Relaxed point defects in Ti2ZnN (Cmcm)

Each is one defect in a periodic cell, named by the atoms that it adds and removes. Nearby atoms may have rearranged, and its site needn't be the most stable one. Unless it was free, the lattice is the bulk crystal's, which may come from another functional.

One interstitial H atom (HN12Ti24Zn12), relaxed in r2SCAN with the lattice free:
49
Lattice="0 0 -8.289 4.4912 8.1259 4.1445 17.9648 16.2518 16.5781" pbc="T T T"
N 2.999 4.878 -5.184
Ti 3 4.696 -3.115
Ti 4.502 6.294 -1.078
N 2.999 4.878 -1.045
Zn 5.993 8.781 -1.04
Ti 2.997 4.692 1.03
Zn 5.993 7.468 1.03
Ti 7.483 9.965 1.03
N 8.989 11.363 1.03
Ti 4.502 6.294 3.138
Zn 5.993 8.781 3.1
Zn 9.007 8.772 3.103
Ti 8.983 11.554 3.105
Ti 11.986 11.554 3.105
N 10.484 12.996 3.099
Ti 11.975 14.42 3.067
Zn 5.993 7.479 5.174
Ti 7.493 9.943 5.174
Ti 10.484 9.95 5.174
N 8.998 11.364 5.174
N 11.971 11.364 5.174
Ti 10.484 12.82 5.174
Ti 13.48 12.818 5.174
Zn 13.26 15.63 5.174
Zn 9.007 8.772 7.246
Ti 8.983 11.554 7.244
Ti 11.986 11.554 7.244
N 10.484 12.996 7.25
N 13.478 13.004 7.249
Ti 14.975 14.431 7.213
Zn 16.453 16.898 7.247
Ti 11.975 14.42 7.282
Ti 10.484 9.927 9.319
N 11.979 11.363 9.319
Ti 10.484 12.808 9.319
Ti 13.477 12.822 9.319
Zn 13.495 15.593 9.319
Zn 16.455 15.593 9.319
Ti 17.967 18.069 9.319
N 13.478 13.004 11.389
Ti 14.975 14.431 11.425
Zn 16.453 16.898 11.391
Ti 19.467 19.674 11.396
H 14.975 14.094 13.464
Zn 16.691 15.63 13.464
Ti 17.976 18.091 13.464
N 19.467 19.51 13.464
Ti 19.467 19.674 15.531
N 19.467 19.491 17.608

One N vacancy (N15Ti32Zn16, net moment 1 μB), relaxed in r2SCAN:
63
Lattice="-4.4874 -8.1164 0 8.9747 0 -4.1452 5.9832 0 8.2903" pbc="T T T"
Ti 4.485 -6.294 -3.107
N 5.99 -4.882 -3.11
Ti 7.481 -3.432 -3.12
Zn 7.496 -0.659 -3.115
Zn 2.978 -7.465 -1.036
Zn 5.974 -7.469 -1.039
Zn 0.008 -7.431 -1.048
Ti 0.001 -4.691 -1.045
Ti 2.982 -4.687 -1.046
Ti 5.984 -4.688 -1.033
N 1.498 -3.245 -1.039
N 4.495 -3.248 -1.037
N 7.479 -3.244 -1.038
Ti 3.002 -1.824 -1.047
Ti 5.983 -1.824 -1.049
Ti 8.971 -1.822 -1.023
Ti 4.481 -6.301 1.008
Ti 7.48 -6.307 1.007
N 0 -4.876 1.019
N 2.992 -4.875 1.036
N 8.97 -4.879 1.036
Ti 1.494 -3.433 1.028
Ti 4.488 -3.432 1.042
Ti 7.475 -3.434 1.046
Ti 10.47 -3.428 1.038
Zn 1.487 -0.665 1.031
Zn 4.501 -0.659 1.027
Zn 7.461 -0.661 1.043
Ti -1.495 -6.306 1.061
Ti 1.501 -6.299 1.058
N 5.982 -4.876 1.052
Zn 10.458 -0.647 1.05
Zn 0.002 -7.465 3.104
Zn 3.009 -7.453 3.108
Zn 8.967 -7.455 3.108
Zn 5.987 -7.425 3.122
Ti 0.001 -4.684 3.104
Ti 3.002 -4.683 3.117
Ti 5.981 -4.69 3.116
Ti 8.965 -4.688 3.117
N 1.489 -3.24 3.108
N 4.487 -3.241 3.108
N 7.478 -3.246 3.112
N 10.471 -3.247 3.109
Ti 2.985 -1.819 3.115
Ti 5.984 -1.836 3.146
Ti 8.981 -1.822 3.119
Ti 11.962 -1.821 3.105
Ti 1.504 -6.287 5.18
Ti 4.49 -6.316 5.183
Ti 7.489 -6.323 5.182
N 2.982 -4.876 5.18
N 8.985 -4.882 5.182
Ti 4.421 -3.381 5.179
Ti 7.548 -3.38 5.182
Ti 10.471 -3.435 5.179
Zn 10.483 -0.665 5.179
Zn 4.477 -0.639 5.181
Zn 7.489 -0.637 5.181
Ti 3.004 -4.688 7.244
N 4.489 -3.243 7.249
Ti 5.987 -1.836 7.213
Zn 3.006 -7.454 7.256

One interstitial He atom (HeN12Ti24Zn12), relaxed in r2SCAN with the lattice free:
49
Lattice="-3.0058 0.0006 -8.3064 -12.02 0.0006 -8.3074 -4.5087 8.1503 -12.4602" pbc="T T T"
Zn -17.534 7.317 -23.891
Zn -15.023 7.423 -23.889
N -15.021 4.807 -21.808
Ti -16.523 6.22 -21.717
Ti -13.526 6.223 -21.702
Ti -15.026 4.619 -19.731
Ti -12.015 4.619 -19.74
Zn -15.047 7.438 -19.722
Zn -11.992 7.437 -19.749
Zn -9.013 7.434 -19.735
Ti -13.514 6.223 -17.77
Ti -10.517 6.22 -17.756
Ti -13.521 3.359 -17.656
N -15.022 4.809 -17.661
N -12.019 4.806 -17.663
N -9.011 4.808 -17.664
Ti -7.513 6.223 -17.678
Ti -12.018 1.766 -15.578
N -13.519 3.191 -15.583
N -10.516 3.191 -15.582
Ti -12.017 4.644 -15.582
Ti -9.004 4.628 -15.58
Ti -6.016 4.629 -15.584
Zn -9.507 7.316 -15.582
He -7.51 8.138 -15.563
Zn -13.434 0.578 -13.493
Zn -10.505 0.58 -13.514
Ti -13.521 3.363 -13.509
Ti -10.514 3.359 -13.509
Ti -7.509 3.36 -13.507
N -9.012 4.808 -13.503
N -6.009 4.808 -13.499
Ti -7.507 6.222 -13.482
Ti -12.018 1.772 -11.439
Ti -9.011 1.772 -11.423
Ti -6.007 1.787 -11.428
N -10.514 3.177 -11.429
N -7.51 3.177 -11.431
N -4.505 3.177 -11.427
Ti -6.007 4.631 -11.428
Zn -7.61 0.58 -9.361
Zn -4.397 0.582 -9.355
Zn -10.522 0.58 -9.344
Ti -7.508 3.362 -9.349
Ti -4.506 3.36 -9.35
Ti -6.007 1.747 -7.321
N -4.504 3.175 -7.275
Ti -3.001 1.749 -7.227
Zn -4.597 0.579 -5.192

One interstitial C atom (CN18Ti36Zn18), relaxed in r2SCAN with the lattice free:
73
Lattice="8.9735 0 0 -13.4603 -8.1234 0 0 0 -12.4693" pbc="T T T"
Ti -7.477 -6.327 -11.461
Ti -10.468 -6.327 -11.434
Ti -4.485 -6.327 -11.434
N -5.979 -4.903 -11.443
N -2.99 -4.894 -11.442
N -0.001 -4.903 -11.443
Ti -4.489 -3.456 -11.436
Ti -1.491 -3.456 -11.436
Ti 1.497 -3.458 -11.442
Zn 1.497 -0.668 -11.429
Zn 4.498 -0.674 -11.438
Zn 7.469 -0.674 -11.438
Zn -11.964 -7.486 -9.368
Zn -8.958 -7.481 -9.368
Zn -5.996 -7.481 -9.368
Ti -5.984 -4.712 -9.368
Ti -2.99 -4.718 -9.368
Ti 0.004 -4.712 -9.368
N -4.485 -3.27 -9.368
N -1.495 -3.27 -9.368
N 1.497 -3.259 -9.368
Ti -2.99 -1.843 -9.368
Ti -0.005 -1.835 -9.368
Ti 2.998 -1.835 -9.368
Ti -10.468 -6.327 -7.303
Ti -7.477 -6.327 -7.276
Ti -4.485 -6.327 -7.303
N -5.979 -4.903 -7.294
N -2.99 -4.894 -7.295
N -0.001 -4.903 -7.294
Ti -4.489 -3.456 -7.3
Ti -1.491 -3.456 -7.3
Ti 1.497 -3.458 -7.295
Zn 1.497 -0.668 -7.308
Zn 4.498 -0.674 -7.299
Zn 7.469 -0.674 -7.299
Ti 0.035 -1.848 -5.287
Ti 2.958 -1.848 -5.287
Zn -11.964 -7.493 -5.221
Zn -9.015 -7.475 -5.23
Zn -5.939 -7.475 -5.23
Ti -5.981 -4.715 -5.21
Ti -2.99 -4.737 -5.224
Ti 0.001 -4.715 -5.21
N -4.484 -3.269 -5.229
N -1.497 -3.269 -5.229
N 1.497 -3.285 -5.212
Ti -2.99 -1.844 -5.171
Ti -10.458 -6.315 -3.134
Ti -7.477 -6.331 -3.134
Ti -4.496 -6.315 -3.134
N -5.989 -4.891 -3.134
N -2.99 -4.887 -3.134
N 0.008 -4.891 -3.134
Ti 1.497 -3.451 -3.134
Ti -4.441 -3.403 -3.134
Ti -1.54 -3.403 -3.134
C -2.99 -1.807 -3.134
Zn 1.497 -0.687 -3.134
Zn 4.289 -0.627 -3.134
Zn 7.678 -0.627 -3.134
Ti -5.981 -4.715 -1.057
Ti 0.001 -4.715 -1.057
N 1.497 -3.285 -1.055
Ti -2.99 -1.844 -1.097
Zn -11.964 -7.493 -1.047
Zn -9.015 -7.475 -1.038
Zn -5.939 -7.475 -1.038
Ti -2.99 -4.737 -1.043
N -4.484 -3.269 -1.039
N -1.497 -3.269 -1.039
Ti 0.035 -1.848 -0.98
Ti 2.958 -1.848 -0.98

One interstitial Cl atom (ClN18Ti36Zn18), relaxed in r2SCAN with the lattice free:
73
Lattice="9.0518 0 0 -13.5776 -8.1416 0 0 0 -12.4917" pbc="T T T"
Ti -7.541 -6.349 -11.478
Ti -4.52 -6.321 -11.442
Ti -1.511 -6.321 -11.442
N -6.037 -4.915 -11.446
N -3.016 -4.903 -11.441
N 0.005 -4.915 -11.446
Ti -4.524 -3.463 -11.431
Ti -1.507 -3.463 -11.431
Ti 1.51 -3.472 -11.433
Zn 1.51 -0.641 -11.421
Zn 4.468 -0.635 -11.413
Zn 7.605 -0.635 -11.413
Zn -12.067 -7.473 -9.37
Zn -9.038 -7.464 -9.37
Zn -6.045 -7.464 -9.37
Ti -6.03 -4.714 -9.37
Ti -3.016 -4.706 -9.37
Ti -0.001 -4.714 -9.37
N -4.524 -3.255 -9.37
N -1.507 -3.255 -9.37
N 1.51 -3.269 -9.37
Ti -3.016 -1.819 -9.37
Ti 0.008 -1.837 -9.37
Ti 3.012 -1.837 -9.37
Ti -7.541 -6.349 -7.262
Ti -4.52 -6.321 -7.298
Ti -1.511 -6.321 -7.298
N -6.037 -4.915 -7.295
N -3.016 -4.903 -7.299
N 0.005 -4.915 -7.295
Ti -4.524 -3.463 -7.309
Ti -1.507 -3.463 -7.309
Ti 1.51 -3.472 -7.307
Zn 1.51 -0.641 -7.319
Zn 4.468 -0.635 -7.327
Zn 7.605 -0.635 -7.327
Ti -3.016 -1.839 -5.493
Ti 0.038 -1.849 -5.354
Ti 2.983 -1.849 -5.354
Zn -12.067 -7.482 -5.207
Zn -9.095 -7.479 -5.213
Zn -5.988 -7.479 -5.213
Ti -6.036 -4.698 -5.218
Ti -3.016 -4.703 -5.214
Ti 0.005 -4.698 -5.218
N 1.51 -3.277 -5.222
N -4.532 -3.246 -5.231
N -1.499 -3.246 -5.231
Ti -7.541 -6.294 -3.124
Ti -4.527 -6.242 -3.124
Ti -1.504 -6.242 -3.124
N -6.054 -4.864 -3.124
N 0.022 -4.864 -3.124
N -3.016 -4.826 -3.124
Ti -4.55 -3.438 -3.124
Ti -1.482 -3.438 -3.124
Ti 1.51 -3.418 -3.124
Cl 6.036 -1.571 -3.124
Zn 1.51 -0.674 -3.124
Zn -0.854 -0.554 -3.124
Zn 3.875 -0.554 -3.124
Zn -12.067 -7.482 -1.042
Zn -9.095 -7.479 -1.035
Zn -5.988 -7.479 -1.035
Ti -6.036 -4.698 -1.03
Ti -3.016 -4.703 -1.035
Ti 0.005 -4.698 -1.03
N 1.51 -3.277 -1.026
N -4.532 -3.246 -1.017
N -1.499 -3.246 -1.017
Ti 0.038 -1.849 -0.894
Ti 2.983 -1.849 -0.894
Ti -3.016 -1.839 -0.756

One interstitial B atom (BN18Ti36Zn18), relaxed in r2SCAN with the lattice free:
73
Lattice="8.9826 0 0 -13.4738 -8.1174 0 0 0 -12.4849" pbc="T T T"
Ti -1.516 -6.284 -11.476
Ti -7.503 -6.272 -11.426
Ti -4.513 -6.272 -11.426
N -3.013 -4.856 -11.448
N -0.02 -4.856 -11.448
N -6.008 -4.844 -11.443
Ti -4.504 -3.411 -11.43
Ti -1.516 -3.409 -11.447
Ti 1.471 -3.411 -11.43
Zn 1.459 -0.621 -11.434
Zn 4.491 -0.621 -11.434
Zn 7.466 -0.621 -11.436
Zn -11.972 -7.427 -9.369
Zn -9.026 -7.427 -9.369
Zn -6.008 -7.438 -9.369
Ti -6.008 -4.667 -9.369
Ti -3.01 -4.665 -9.369
Ti -0.023 -4.665 -9.369
N -4.509 -3.216 -9.369
N -1.516 -3.217 -9.369
N 1.477 -3.216 -9.369
Ti -0.018 -1.788 -9.369
Ti 2.975 -1.788 -9.369
Ti 5.967 -1.788 -9.369
Ti -7.503 -6.272 -7.312
Ti -4.513 -6.272 -7.312
Ti -1.516 -6.284 -7.262
N -3.013 -4.856 -7.289
N -0.02 -4.856 -7.289
N -6.008 -4.844 -7.295
Ti -4.504 -3.411 -7.307
Ti -1.516 -3.409 -7.291
Ti 1.471 -3.411 -7.307
Zn 1.459 -0.621 -7.303
Zn 4.491 -0.621 -7.303
Zn 7.466 -0.621 -7.301
Ti -2.982 -1.801 -5.277
Ti -0.051 -1.801 -5.277
Ti 2.975 -1.799 -5.25
Zn -12.054 -7.419 -5.226
Zn -8.944 -7.419 -5.226
Zn -6.008 -7.43 -5.214
Ti -6.008 -4.675 -5.222
Ti -3.014 -4.663 -5.205
Ti -0.018 -4.663 -5.205
N -4.512 -3.215 -5.234
N -1.516 -3.236 -5.207
N 1.479 -3.215 -5.234
Ti -1.516 -6.315 -3.126
Ti -7.504 -6.235 -3.126
Ti -4.512 -6.235 -3.126
N -6.008 -4.807 -3.126
N -3.007 -4.838 -3.126
N -0.026 -4.838 -3.126
Ti -1.516 -3.406 -3.126
Ti -4.555 -3.333 -3.126
Ti 1.522 -3.333 -3.126
B 2.975 -1.614 -3.126
Zn 1.193 -0.561 -3.126
Zn 4.756 -0.561 -3.126
Zn 7.466 -0.631 -3.126
Zn -12.054 -7.419 -1.026
Zn -8.944 -7.419 -1.026
Zn -6.008 -7.43 -1.038
Ti -6.008 -4.675 -1.03
Ti -3.014 -4.663 -1.048
Ti -0.018 -4.663 -1.048
N -4.512 -3.215 -1.019
N -1.516 -3.236 -1.046
N 1.479 -3.215 -1.019
Ti -2.982 -1.801 -0.975
Ti -0.051 -1.801 -0.975
Ti 2.975 -1.799 -1.002
